Relaxed crystal structures

RbTaBr6 (F-43m), relaxed in HSEsol:
{"group": "F-43m", "cell": {"a": 10.53}, "sites": [["Rb", "4a", 0, 0, 0], ["Ta", "4c", 0.25, 0.25, 0.25], ["Br", "24g", 0.0126, 0.25, 0.25]]}

RbPbBr3 (Pm-3m), relaxed in HSEsol:
{"group": "Pm-3m", "cell": {"a": 5.868}, "sites": [["Rb", "1b", 0.5, 0.5, 0.5], ["Pb", "1a", 0, 0, 0], ["Br", "3d", 0.5, 0, 0]]}

RbCu2Br3 (Cmcm), relaxed in HSEsol:
{"group": "Cmcm", "cell": {"a": 9.941, "b": 12.716, "c": 5.277}, "sites": [["Rb", "4c", 0, 0.7036, 0.25], ["Cu", "8e", 0.17, 0, 0], ["Br", "4c", 0, 0.1079, 0.25], ["Br", "8g", 0.2897, 0.8729, 0.25]]}

RbCu4Br5 (F-43m), relaxed in HSEsol:
{"group": "F-43m", "cell": {"a": 10.219}, "sites": [["Rb", "4a", 0, 0, 0], ["Cu", "16e", 0.3906, 0.3906, 0.3906], ["Br", "16e", 0.63, 0.63, 0.63], ["Br", "4c", 0.25, 0.25, 0.25]]}

RbAg4Br5 (F-43m), relaxed in HSEsol:
{"group": "F-43m", "cell": {"a": 10.979}, "sites": [["Rb", "4a", 0, 0, 0], ["Ag", "16e", 0.3915, 0.3915, 0.3915], ["Br", "16e", 0.634, 0.634, 0.634], ["Br", "4c", 0.25, 0.25, 0.25]]}

RbNbBr6 (F-43m), relaxed in HSEsol:
{"group": "F-43m", "cell": {"a": 10.506}, "sites": [["Rb", "4a", 0, 0, 0], ["Nb", "4c", 0.25, 0.25, 0.25], ["Br", "24g", 0.0119, 0.25, 0.25]]}

RbNbBr8 (I-4m2), relaxed in HSEsol:
{"group": "I-4m2", "cell": {"a": 8.477, "c": 13.454}, "sites": [["Rb", "2c", 0, 0.5, 0.25], ["Nb", "2a", 0, 0, 0], ["Br", "8g", 0.2071, 0.2071, 0], ["Br", "4e", 0, 0, 0.1881], ["Br", "4e", 0, 0, 0.4149]]}

RbSnBr3 (Pm-3m), relaxed in HSEsol:
{"group": "Pm-3m", "cell": {"a": 5.756}, "sites": [["Rb", "1b", 0.5, 0.5, 0.5], ["Sn", "1a", 0, 0, 0], ["Br", "3d", 0.5, 0, 0]]}

RbPb2Br5 (Cmmm), relaxed in HSEsol:
{"group": "Cmmm", "cell": {"a": 5.944, "b": 17.665, "c": 5.82}, "sites": [["Rb", "2c", 0.5, 0, 0.5], ["Pb", "4i", 0, 0.1627, 0], ["Br", "2a", 0, 0, 0], ["Br", "4i", 0, 0.3422, 0], ["Br", "4j", 0, 0.1373, 0.5]]}

RbTlBr3 (Fm-3m), relaxed in HSEsol:
{"group": "Fm-3m", "cell": {"a": 11.508}, "sites": [["Rb", "8c", 0.25, 0.25, 0.25], ["Tl", "4a", 0, 0, 0], ["Tl", "4b", 0.5, 0.5, 0.5], ["Br", "24e", 0.2367, 0, 0]]}

RbPbBr3 (Pm-3m), relaxed in r2SCAN:
{"group": "Pm-3m", "cell": {"a": 5.92}, "sites": [["Rb", "1b", 0.5, 0.5, 0.5], ["Pb", "1a", 0, 0, 0], ["Br", "3d", 0.5, 0, 0]]}
